Relaxed structures from a DFT study of Zn substituting for Al at the Σ5 (310)[001] symmetric tilt grain boundary in CsCl-type RuAl

They can include metastable forms and reference structures, such as a clean host or a free molecule. Learned potentials proposed many of the starting structures, and made any amorphous part.

A periodic cell (Al77Ru78Zn), relaxed in r2SCAN with the first 24 atoms held:
156
Lattice="8.9491 0 0 0 9.4332 0 0 0 25.0331" pbc="T T T"
Ru 1.492 8.683 0.612
Ru 4.475 8.683 0.612
Ru 7.458 8.683 0.612
Al 0 4.099 0.861
Al 2.983 4.099 0.861
Al 5.966 4.099 0.861
Ru 1.492 5.923 1.692
Ru 4.475 5.923 1.692
Ru 7.458 5.923 1.692
Al 0 0.98 1.961
Al 2.983 0.98 1.961
Al 5.966 0.98 1.961
Al 0 8.631 23.527
Al 2.983 8.631 23.527
Al 5.966 8.631 23.527
Ru 1.492 3.82 23.87
Ru 4.475 3.82 23.87
Ru 7.458 3.82 23.87
Al 0 1.786 24.472
Al 2.983 1.786 24.472
Al 5.966 1.786 24.472
Ru 0 6.539 24.729
Ru 2.983 6.539 24.729
Ru 5.966 6.539 24.729
Ru 1.491 2.959 2.544
Ru 4.475 2.958 2.542
Ru 7.458 2.959 2.544
Al 0 7.751 2.631
Al 2.983 7.752 2.629
Al 5.966 7.752 2.629
Al 0 4.808 3.622
Al 2.984 4.808 3.619
Al 5.966 4.808 3.62
Ru 1.491 0.102 3.688
Ru 4.475 0.101 3.688
Ru 7.458 0.102 3.687
Al 0.001 2.032 4.537
Al 2.985 2.031 4.535
Al 5.965 2.031 4.535
Ru 1.494 6.717 4.482
Ru 4.474 6.72 4.483
Ru 7.455 6.717 4.483
Ru 1.496 3.869 5.488
Ru 4.475 3.874 5.487
Ru 7.454 3.869 5.488
Al 0 8.549 5.551
Al 2.978 8.549 5.555
Al 5.972 8.549 5.554
Ru 1.495 1.04 6.426
Ru 4.476 1.042 6.426
Ru 7.457 1.04 6.426
Al 0.001 5.793 6.354
Al 2.987 5.801 6.365
Al 5.964 5.8 6.364
Al 0.002 2.887 7.387
Al 2.984 2.889 7.39
Al 5.968 2.888 7.39
Ru 1.483 7.619 7.426
Ru 4.476 7.627 7.406
Ru 7.467 7.618 7.425
Ru 1.499 4.827 8.22
Ru 4.477 4.821 8.234
Ru 7.455 4.827 8.22
Al 0.002 0.131 8.299
Al 2.989 0.12 8.299
Al 5.964 0.12 8.299
Zn 0.002 6.579 9.348
Al 2.992 6.606 9.301
Al 5.961 6.606 9.302
Ru 1.494 1.992 9.353
Ru 4.478 1.989 9.354
Ru 7.461 1.992 9.353
Al 0.003 3.96 10.002
Al 2.981 3.951 10.007
Al 5.974 3.951 10.007
Ru 1.499 8.489 10.17
Ru 4.477 8.486 10.186
Ru 7.456 8.489 10.17
Al 0.003 0.804 11.014
Al 2.984 0.806 11.015
Al 5.972 0.806 11.015
Ru 4.477 5.614 11.342
Ru 1.504 5.596 11.376
Ru 7.45 5.596 11.377
Al 0.003 7.643 11.939
Al 2.98 7.652 11.953
Al 5.975 7.652 11.953
Ru 0.001 2.907 12.204
Ru 2.983 2.906 12.209
Ru 5.967 2.906 12.209
Ru 4.478 0.749 13.132
Ru 1.494 0.76 13.135
Ru 7.462 0.761 13.136
Al 0.002 5.345 13.391
Al 2.996 5.345 13.388
Al 5.957 5.346 13.388
Ru 1.495 3.518 14.211
Ru 4.476 3.512 14.215
Ru 7.457 3.518 14.211
Al 0.002 8.454 14.471
Al 2.985 8.455 14.477
Al 5.969 8.455 14.477
Al 0.002 1.688 15.146
Al 2.984 1.684 15.148
Al 5.969 1.684 15.148
Ru 1.495 6.479 15.068
Ru 4.477 6.48 15.077
Ru 7.459 6.478 15.068
Al 0.002 4.627 16.142
Al 2.986 4.627 16.143
Al 5.968 4.627 16.143
Ru 1.493 9.333 16.203
Ru 4.477 9.333 16.205
Ru 7.461 9.333 16.203
Ru 1.493 2.718 17.003
Ru 4.477 2.718 17.004
Ru 7.46 2.719 17.003
Al 0.002 7.405 17.057
Al 2.984 7.406 17.06
Al 5.969 7.405 17.06
Ru 1.493 5.561 18.01
Ru 4.476 5.562 18.011
Ru 7.46 5.561 18.009
Al 0.002 0.882 18.065
Al 2.984 0.882 18.065
Al 5.969 0.882 18.065
Al 0.001 3.639 18.888
Al 2.984 3.639 18.888
Al 5.967 3.639 18.888
Ru 1.492 8.393 18.948
Ru 4.476 8.393 18.949
Ru 7.459 8.393 18.948
Ru 1.492 1.81 19.927
Ru 4.475 1.81 19.927
Ru 7.458 1.81 19.927
Al 0.001 6.544 19.91
Al 2.984 6.544 19.91
Al 5.967 6.544 19.91
Ru 1.492 4.609 20.76
Ru 4.475 4.609 20.76
Ru 7.458 4.609 20.76
Al 0.001 9.32 20.818
Al 2.983 9.32 20.818
Al 5.967 9.319 20.818
Al 0.001 2.827 21.817
Al 2.983 2.826 21.817
Al 5.967 2.827 21.817
Ru 1.492 7.45 21.869
Ru 4.475 7.449 21.869
Ru 7.458 7.45 21.869
Al 0 5.488 22.532
Al 2.983 5.488 22.532
Al 5.966 5.488 22.532
Ru 1.492 0.954 22.7
Ru 4.475 0.953 22.7
Ru 7.458 0.954 22.699

A slab (Al77Ru78Zn, net moment 4.4 μB), relaxed in r2SCAN with the first 24 atoms held:
156
Lattice="8.9491 0 0 0 9.4332 0 0 0 37.64" pbc="T T F"
Al 0.002 8.624 17.707
Al 2.985 8.624 17.707
Al 5.968 8.624 17.707
Ru 1.493 3.805 18.046
Ru 4.476 3.805 18.046
Ru 7.459 3.805 18.046
Al 0.002 1.776 18.647
Al 2.985 1.776 18.647
Al 5.968 1.776 18.647
Ru 0.002 6.536 18.913
Ru 2.985 6.536 18.913
Ru 5.968 6.536 18.913
Ru 1.493 8.679 19.827
Ru 4.476 8.679 19.827
Ru 7.459 8.679 19.827
Al 0.002 4.094 20.071
Al 2.985 4.094 20.071
Al 5.968 4.094 20.071
Ru 1.493 5.921 20.908
Ru 4.476 5.921 20.908
Ru 7.459 5.921 20.908
Al 0.002 0.979 21.171
Al 2.985 0.979 21.171
Al 5.968 0.979 21.171
Ru 0.004 2.712 6.511
Ru 2.976 2.738 6.502
Ru 5.98 2.739 6.502
Ru 1.499 0.942 7.495
Ru 7.458 0.942 7.495
Ru 4.478 0.955 7.49
Zn 0.002 5.456 7.461
Al 2.965 5.386 7.602
Al 5.988 5.387 7.603
Ru 1.472 3.561 8.382
Ru 4.477 3.56 8.389
Ru 7.481 3.561 8.382
Al 0.002 8.389 8.433
Al 2.981 8.393 8.435
Al 5.973 8.392 8.435
Ru 4.477 6.481 9.23
Ru 1.486 6.478 9.258
Ru 7.469 6.478 9.259
Al 0.002 1.702 9.441
Al 2.983 1.713 9.436
Al 5.971 1.712 9.436
Al 0.002 4.637 10.335
Al 2.986 4.639 10.336
Al 5.968 4.639 10.336
Ru 1.496 9.279 10.319
Ru 4.477 9.279 10.315
Ru 7.459 9.279 10.319
Ru 1.494 2.729 11.221
Ru 4.476 2.731 11.22
Ru 7.459 2.73 11.221
Al 0.002 7.405 11.222
Al 2.984 7.4 11.209
Al 5.969 7.4 11.209
Al 0.002 0.842 12.198
Al 2.987 0.842 12.197
Al 5.967 0.842 12.197
Ru 1.495 5.555 12.201
Ru 4.476 5.556 12.2
Ru 7.458 5.555 12.201
Al 0.002 3.638 13.098
Al 2.985 3.638 13.099
Al 5.968 3.638 13.099
Ru 1.495 8.38 13.119
Ru 4.477 8.378 13.115
Ru 7.458 8.38 13.119
Ru 1.494 1.784 14.084
Ru 4.476 1.784 14.086
Ru 7.459 1.784 14.084
Al 0.002 6.535 14.092
Al 2.985 6.535 14.093
Al 5.968 6.535 14.093
Ru 1.493 4.602 14.953
Ru 4.476 4.601 14.954
Ru 7.459 4.602 14.953
Al 0.002 9.307 14.993
Al 2.986 9.306 14.993
Al 5.967 9.306 14.993
Al 0.002 2.809 15.983
Al 2.985 2.809 15.984
Al 5.968 2.809 15.983
Ru 1.493 7.44 16.048
Ru 4.476 7.439 16.048
Ru 7.459 7.44 16.048
Al 0.001 5.479 16.72
Al 2.984 5.479 16.721
Al 5.968 5.479 16.721
Ru 1.493 0.942 16.872
Ru 4.476 0.942 16.873
Ru 7.46 0.942 16.872
Ru 1.493 2.96 21.758
Ru 4.476 2.96 21.758
Ru 7.459 2.96 21.758
Al 0.001 7.744 21.859
Al 2.984 7.744 21.859
Al 5.968 7.744 21.859
Al 0.002 4.818 22.831
Al 2.985 4.818 22.831
Al 5.968 4.818 22.831
Ru 1.493 0.104 22.896
Ru 4.476 0.104 22.896
Ru 7.459 0.104 22.896
Ru 1.493 6.716 23.721
Ru 4.476 6.716 23.721
Ru 7.459 6.716 23.721
Al 0.002 2.025 23.753
Al 2.985 2.025 23.753
Al 5.968 2.025 23.753
Ru 1.494 3.872 24.693
Ru 4.477 3.872 24.693
Ru 7.46 3.872 24.693
Al 0.002 8.561 24.754
Al 2.985 8.561 24.754
Al 5.968 8.561 24.754
Al 0.003 5.782 25.607
Al 2.986 5.782 25.607
Al 5.969 5.782 25.607
Ru 1.494 1.042 25.653
Ru 4.477 1.042 25.653
Ru 7.46 1.042 25.653
Al 0.003 2.914 26.589
Al 2.986 2.914 26.589
Al 5.969 2.914 26.589
Ru 1.494 7.639 26.612
Ru 4.477 7.639 26.612
Ru 7.46 7.639 26.612
Al 0.004 0.091 27.541
Al 2.987 0.091 27.541
Al 5.97 0.091 27.541
Ru 1.495 4.809 27.464
Ru 4.478 4.809 27.464
Ru 7.461 4.809 27.464
Ru 1.496 2.013 28.548
Ru 4.479 2.013 28.548
Ru 7.462 2.013 28.548
Al 0.003 6.653 28.464
Al 2.986 6.653 28.464
Al 5.969 6.653 28.464
Al 0.003 3.894 29.334
Al 2.986 3.894 29.334
Al 5.97 3.894 29.334
Ru 1.496 8.554 29.495
Ru 4.478 8.554 29.495
Ru 7.461 8.554 29.495
Al 0.003 0.944 30.169
Al 2.986 0.944 30.169
Al 5.969 0.944 30.169
Ru 1.496 5.667 30.341
Ru 4.479 5.667 30.341
Ru 7.462 5.667 30.341
Al 0.003 7.441 31.14
Al 2.986 7.441 31.14
Al 5.969 7.441 31.14

A slab (Al77Ru78Zn, net moment 4.2 μB), relaxed in r2SCAN with the first 24 atoms held:
156
Lattice="8.9491 0 0 0 9.4332 0 0 0 37.64" pbc="T T F"
Al 0.002 8.624 17.707
Al 2.985 8.624 17.707
Al 5.968 8.624 17.707
Ru 1.493 3.805 18.046
Ru 4.476 3.805 18.046
Ru 7.459 3.805 18.046
Al 0.002 1.776 18.647
Al 2.985 1.776 18.647
Al 5.968 1.776 18.647
Ru 0.002 6.536 18.913
Ru 2.985 6.536 18.913
Ru 5.968 6.536 18.913
Ru 1.493 8.679 19.827
Ru 4.476 8.679 19.827
Ru 7.459 8.679 19.827
Al 0.002 4.094 20.071
Al 2.985 4.094 20.071
Al 5.968 4.094 20.071
Ru 1.493 5.921 20.908
Ru 4.476 5.921 20.908
Ru 7.459 5.921 20.908
Al 0.002 0.979 21.171
Al 2.985 0.979 21.171
Al 5.968 0.979 21.171
Ru 0.001 2.756 6.497
Ru 2.987 2.756 6.497
Ru 5.971 2.756 6.497
Ru 1.494 0.967 7.484
Ru 4.479 0.967 7.484
Ru 7.461 0.966 7.485
Al 0.002 5.384 7.597
Al 2.985 5.383 7.597
Al 5.968 5.385 7.597
Ru 1.493 3.553 8.398
Ru 4.478 3.553 8.398
Ru 7.459 3.553 8.399
Al 0.002 8.409 8.424
Al 2.985 8.409 8.424
Al 5.968 8.409 8.424
Ru 1.494 6.486 9.228
Ru 4.477 6.486 9.228
Ru 7.46 6.486 9.229
Al 0.002 1.701 9.444
Al 2.985 1.702 9.443
Al 5.968 1.701 9.444
Al 0.002 4.645 10.339
Al 2.985 4.645 10.339
Al 5.968 4.645 10.339
Ru 1.494 9.276 10.315
Ru 4.477 9.276 10.315
Ru 7.46 9.275 10.315
Ru 1.493 2.733 11.223
Ru 4.476 2.733 11.223
Ru 7.459 2.733 11.224
Al 0.002 7.401 11.212
Al 2.985 7.401 11.211
Al 5.968 7.401 11.212
Al 0.002 0.843 12.195
Al 2.985 0.843 12.195
Al 5.968 0.843 12.195
Ru 1.493 5.556 12.201
Ru 4.476 5.556 12.201
Ru 7.459 5.556 12.201
Al 0.002 3.638 13.101
Al 2.984 3.638 13.101
Al 5.967 3.638 13.101
Ru 1.493 8.38 13.116
Ru 4.476 8.38 13.116
Ru 7.459 8.38 13.116
Ru 1.493 1.782 14.086
Ru 4.476 1.783 14.086
Ru 7.459 1.783 14.086
Al 0.001 6.536 14.093
Al 2.984 6.536 14.093
Al 5.967 6.536 14.093
Ru 1.493 4.602 14.955
Ru 4.476 4.602 14.955
Ru 7.459 4.602 14.955
Al 0.002 9.306 14.993
Al 2.985 9.306 14.993
Al 5.968 9.306 14.993
Al 0.002 2.809 15.983
Al 2.985 2.809 15.983
Al 5.968 2.809 15.983
Ru 1.493 7.44 16.048
Ru 4.476 7.44 16.048
Ru 7.459 7.44 16.048
Al 0.001 5.479 16.721
Al 2.984 5.479 16.721
Al 5.967 5.479 16.721
Ru 1.493 0.942 16.872
Ru 4.476 0.942 16.872
Ru 7.46 0.942 16.872
Ru 1.493 2.96 21.757
Ru 4.476 2.96 21.758
Ru 7.459 2.96 21.757
Al 0.001 7.743 21.86
Al 2.985 7.744 21.859
Al 5.967 7.744 21.859
Al 0.002 4.818 22.834
Al 2.985 4.817 22.832
Al 5.968 4.817 22.832
Ru 1.493 0.104 22.895
Ru 4.476 0.105 22.895
Ru 7.459 0.104 22.895
Ru 1.494 6.716 23.722
Ru 4.476 6.714 23.721
Ru 7.457 6.716 23.722
Al 0.002 2.026 23.754
Al 2.986 2.024 23.755
Al 5.967 2.024 23.755
Ru 1.495 3.871 24.696
Ru 4.477 3.87 24.694
Ru 7.458 3.871 24.696
Al 2.987 8.562 24.75
Al 5.965 8.562 24.75
Al 0.002 8.561 24.75
Al 0.003 5.782 25.604
Al 2.989 5.779 25.61
Al 5.965 5.779 25.61
Ru 1.495 1.041 25.652
Ru 4.477 1.04 25.658
Ru 7.459 1.041 25.652
Al 0.003 2.911 26.585
Al 2.99 2.911 26.593
Al 5.965 2.911 26.593
Ru 1.498 7.641 26.604
Ru 4.477 7.639 26.609
Ru 7.456 7.641 26.604
Al 0.004 0.087 27.537
Al 2.988 0.09 27.546
Al 5.967 0.09 27.546
Ru 1.495 4.806 27.463
Ru 4.478 4.803 27.477
Ru 7.46 4.807 27.463
Al 0.003 6.663 28.445
Ru 1.495 2.005 28.541
Ru 7.462 2.004 28.54
Al 2.987 6.649 28.459
Al 5.967 6.649 28.459
Ru 4.479 2.02 28.568
Al 0.003 3.881 29.315
Al 2.965 3.899 29.352
Al 5.991 3.899 29.352
Ru 1.494 8.541 29.483
Ru 4.478 8.543 29.494
Ru 7.463 8.54 29.482
Al 0.003 0.929 30.166
Al 2.979 0.928 30.166
Al 5.976 0.928 30.166
Ru 1.459 5.687 30.316
Ru 4.478 5.671 30.344
Ru 7.498 5.688 30.316
Al 2.971 7.438 31.142
Al 5.985 7.439 31.141
Zn 0.004 7.538 31.289

A slab (Al77Ru78Zn, net moment 4.2 μB), relaxed in r2SCAN with the first 24 atoms held:
156
Lattice="8.9491 0 0 0 9.4332 0 0 0 37.64" pbc="T T F"
Al 0.002 8.624 17.707
Al 2.985 8.624 17.707
Al 5.968 8.624 17.707
Ru 1.493 3.805 18.046
Ru 4.476 3.805 18.046
Ru 7.459 3.805 18.046
Al 0.002 1.776 18.647
Al 2.985 1.776 18.647
Al 5.968 1.776 18.647
Ru 0.002 6.536 18.913
Ru 2.985 6.536 18.913
Ru 5.968 6.536 18.913
Ru 1.493 8.679 19.827
Ru 4.476 8.679 19.827
Ru 7.459 8.679 19.827
Al 0.002 4.094 20.071
Al 2.985 4.094 20.071
Al 5.968 4.094 20.071
Ru 1.493 5.921 20.908
Ru 4.476 5.921 20.908
Ru 7.459 5.921 20.908
Al 0.002 0.979 21.171
Al 2.985 0.979 21.171
Al 5.968 0.979 21.171
Ru 0.001 2.755 6.496
Ru 2.987 2.755 6.497
Ru 5.971 2.755 6.496
Ru 1.494 0.967 7.484
Ru 4.479 0.966 7.484
Ru 7.46 0.966 7.484
Al 0.002 5.384 7.597
Al 2.985 5.384 7.597
Al 5.968 5.385 7.597
Ru 1.493 3.553 8.397
Ru 4.477 3.553 8.398
Ru 7.459 3.553 8.398
Al 0.002 8.409 8.424
Al 2.985 8.409 8.424
Al 5.968 8.409 8.425
Ru 1.494 6.486 9.229
Ru 4.477 6.486 9.229
Ru 7.46 6.486 9.229
Al 0.002 1.702 9.443
Al 2.985 1.702 9.442
Al 5.968 1.702 9.444
Al 0.002 4.645 10.339
Al 2.985 4.645 10.338
Al 5.968 4.645 10.339
Ru 1.494 9.276 10.315
Ru 4.477 9.276 10.315
Ru 7.46 9.275 10.315
Ru 1.493 2.733 11.223
Ru 4.476 2.733 11.223
Ru 7.459 2.733 11.223
Al 0.002 7.401 11.212
Al 2.985 7.401 11.211
Al 5.968 7.401 11.212
Al 0.002 0.843 12.195
Al 2.985 0.843 12.195
Al 5.968 0.843 12.195
Ru 1.493 5.556 12.201
Ru 4.476 5.556 12.201
Ru 7.459 5.556 12.201
Al 0.002 3.638 13.101
Al 2.984 3.638 13.101
Al 5.967 3.638 13.101
Ru 1.493 8.38 13.116
Ru 4.476 8.38 13.116
Ru 7.459 8.38 13.116
Ru 1.493 1.783 14.086
Ru 4.476 1.783 14.086
Ru 7.459 1.783 14.086
Al 0.001 6.536 14.093
Al 2.984 6.536 14.093
Al 5.967 6.536 14.093
Ru 1.493 4.602 14.955
Ru 4.476 4.602 14.955
Ru 7.459 4.602 14.955
Al 0.002 9.306 14.993
Al 2.985 9.306 14.993
Al 5.968 9.306 14.993
Al 0.002 2.809 15.983
Al 2.985 2.809 15.983
Al 5.968 2.809 15.983
Ru 1.493 7.44 16.048
Ru 4.476 7.44 16.048
Ru 7.459 7.44 16.048
Al 0.001 5.479 16.721
Al 2.984 5.479 16.721
Al 5.967 5.479 16.721
Ru 1.493 0.942 16.872
Ru 4.476 0.942 16.872
Ru 7.459 0.942 16.872
Ru 1.493 2.96 21.759
Ru 4.476 2.959 21.758
Ru 7.46 2.96 21.759
Al 0.001 7.744 21.86
Al 2.984 7.744 21.859
Al 5.968 7.744 21.859
Al 0.002 4.82 22.831
Al 2.986 4.819 22.832
Al 5.966 4.818 22.832
Ru 1.493 0.105 22.898
Ru 4.476 0.104 22.897
Ru 7.459 0.105 22.898
Ru 1.494 6.717 23.722
Ru 4.476 6.717 23.721
Ru 7.457 6.717 23.722
Al 0.002 2.025 23.754
Al 2.985 2.025 23.754
Al 5.968 2.025 23.754
Ru 1.494 3.873 24.692
Ru 4.477 3.87 24.695
Ru 7.459 3.873 24.692
Al 0.002 8.562 24.753
Al 2.984 8.563 24.754
Al 5.969 8.563 24.754
Al 0.003 5.784 25.604
Al 2.987 5.782 25.606
Al 5.967 5.782 25.606
Ru 1.494 1.044 25.654
Ru 4.477 1.043 25.654
Ru 7.46 1.044 25.654
Al 0.003 2.917 26.585
Al 2.984 2.913 26.594
Al 5.971 2.913 26.594
Ru 1.494 7.638 26.611
Ru 4.477 7.64 26.61
Ru 7.46 7.638 26.611
Al 2.986 0.092 27.54
Al 5.971 0.092 27.54
Ru 1.495 4.812 27.462
Ru 4.478 4.81 27.466
Ru 7.461 4.811 27.461
Al 0.004 0.095 27.553
Ru 1.487 2.007 28.534
Ru 4.479 2.01 28.549
Ru 7.471 2.007 28.532
Al 0.003 6.651 28.462
Al 2.986 6.657 28.465
Al 5.971 6.657 28.465
Al 0.003 3.881 29.333
Al 2.981 3.886 29.329
Al 5.975 3.886 29.329
Ru 1.491 8.552 29.476
Ru 4.479 8.558 29.49
Ru 7.467 8.552 29.477
Al 2.967 0.944 30.167
Al 5.989 0.943 30.166
Zn 0.004 0.987 30.321
Ru 1.492 5.661 30.334
Ru 4.479 5.668 30.339
Ru 7.466 5.661 30.335
Al 2.978 7.446 31.124
Al 5.979 7.447 31.124
Al 0.004 7.454 31.127

A slab (Al77Ru78Zn, net moment 1.3 μB), relaxed in r2SCAN with the first 24 atoms held:
156
Lattice="8.9491 0 0 0 9.4332 0 0 0 37.64" pbc="T T F"
Al 0.002 8.624 17.707
Al 2.985 8.624 17.707
Al 5.968 8.624 17.707
Ru 1.493 3.805 18.046
Ru 4.476 3.805 18.046
Ru 7.459 3.805 18.046
Al 0.002 1.776 18.647
Al 2.985 1.776 18.647
Al 5.968 1.776 18.647
Ru 0.002 6.536 18.913
Ru 2.985 6.536 18.913
Ru 5.968 6.536 18.913
Ru 1.493 8.679 19.827
Ru 4.476 8.679 19.827
Ru 7.459 8.679 19.827
Al 0.002 4.094 20.071
Al 2.985 4.094 20.071
Al 5.968 4.094 20.071
Ru 1.493 5.921 20.908
Ru 4.476 5.921 20.908
Ru 7.459 5.921 20.908
Al 0.002 0.979 21.171
Al 2.985 0.979 21.171
Al 5.968 0.979 21.171
Ru 2.977 2.727 6.483
Ru 6.007 2.711 6.498
Ru 8.923 2.693 6.508
Ru 1.504 0.929 7.503
Ru 4.47 0.938 7.497
Ru 7.46 0.918 7.49
Zn 0.01 5.464 7.471
Al 2.965 5.393 7.618
Al 5.98 5.401 7.614
Ru 1.475 3.559 8.37
Ru 4.477 3.562 8.375
Ru 7.477 3.569 8.364
Al 0.01 8.385 8.447
Al 2.98 8.391 8.441
Al 5.968 8.387 8.449
Ru 4.475 6.484 9.24
Ru 1.487 6.48 9.266
Ru 7.469 6.478 9.262
Al 0.004 1.702 9.433
Al 2.984 1.714 9.431
Al 5.968 1.712 9.427
Al 0.005 4.633 10.329
Al 2.986 4.634 10.333
Al 5.966 4.636 10.333
Ru 1.497 9.281 10.326
Ru 4.476 9.281 10.321
Ru 7.459 9.281 10.32
Ru 1.493 2.729 11.218
Ru 4.477 2.732 11.217
Ru 7.459 2.73 11.214
Al 0.002 7.407 11.227
Al 2.984 7.401 11.216
Al 5.97 7.401 11.214
Al 0.001 0.845 12.197
Al 2.987 0.845 12.199
Al 5.968 0.844 12.196
Ru 1.495 5.554 12.2
Ru 4.476 5.554 12.2
Ru 7.458 5.555 12.199
Al 0.001 3.637 13.095
Al 2.985 3.637 13.097
Al 5.969 3.637 13.096
Ru 1.494 8.381 13.122
Ru 4.477 8.379 13.117
Ru 7.458 8.381 13.12
Ru 1.493 1.785 14.084
Ru 4.477 1.785 14.085
Ru 7.459 1.785 14.084
Al 0.001 6.534 14.091
Al 2.985 6.535 14.092
Al 5.968 6.534 14.092
Ru 1.493 4.602 14.952
Ru 4.476 4.601 14.954
Ru 7.459 4.602 14.953
Al 0.001 9.308 14.995
Al 2.986 9.308 14.994
Al 5.967 9.307 14.994
Al 0.002 2.809 15.982
Al 2.985 2.809 15.983
Al 5.968 2.809 15.983
Ru 1.493 7.439 16.048
Ru 4.476 7.44 16.048
Ru 7.459 7.439 16.048
Al 0.001 5.479 16.72
Al 2.985 5.479 16.72
Al 5.967 5.479 16.72
Ru 1.493 0.943 16.872
Ru 4.476 0.943 16.873
Ru 7.459 0.943 16.872
Ru 1.493 2.96 21.758
Ru 4.476 2.96 21.758
Ru 7.459 2.96 21.758
Al 0.002 7.744 21.859
Al 2.984 7.744 21.859
Al 5.968 7.744 21.859
Al 0.002 4.818 22.831
Al 2.985 4.818 22.831
Al 5.968 4.818 22.831
Ru 1.493 0.104 22.896
Ru 4.476 0.104 22.896
Ru 7.459 0.104 22.896
Ru 1.493 6.716 23.721
Ru 4.476 6.716 23.721
Ru 7.459 6.716 23.721
Al 0.002 2.025 23.753
Al 2.985 2.025 23.753
Al 5.968 2.025 23.753
Ru 1.494 3.872 24.693
Ru 4.477 3.872 24.693
Ru 7.46 3.872 24.693
Al 0.002 8.561 24.754
Al 2.985 8.561 24.754
Al 5.968 8.561 24.754
Al 0.003 5.782 25.607
Al 2.986 5.782 25.607
Al 5.969 5.782 25.607
Ru 1.494 1.042 25.653
Ru 4.477 1.042 25.653
Ru 7.46 1.042 25.653
Al 0.003 2.914 26.589
Al 2.986 2.914 26.589
Al 5.969 2.914 26.589
Ru 1.494 7.639 26.611
Ru 4.477 7.639 26.612
Ru 7.46 7.639 26.611
Al 0.004 0.091 27.541
Al 2.987 0.091 27.541
Al 5.97 0.091 27.541
Ru 1.495 4.81 27.464
Ru 4.478 4.81 27.464
Ru 7.461 4.81 27.464
Ru 1.496 2.013 28.548
Ru 4.479 2.013 28.548
Ru 7.462 2.013 28.548
Al 0.003 6.653 28.464
Al 2.986 6.653 28.464
Al 5.969 6.653 28.464
Al 0.003 3.894 29.334
Al 2.986 3.894 29.334
Al 5.97 3.894 29.334
Ru 1.495 8.554 29.495
Ru 4.479 8.554 29.495
Ru 7.462 8.554 29.495
Al 0.003 0.944 30.169
Al 2.986 0.944 30.169
Al 5.969 0.944 30.169
Ru 1.496 5.667 30.341
Ru 4.479 5.667 30.341
Ru 7.462 5.667 30.341
Al 0.003 7.441 31.14
Al 2.986 7.441 31.14
Al 5.969 7.441 31.14
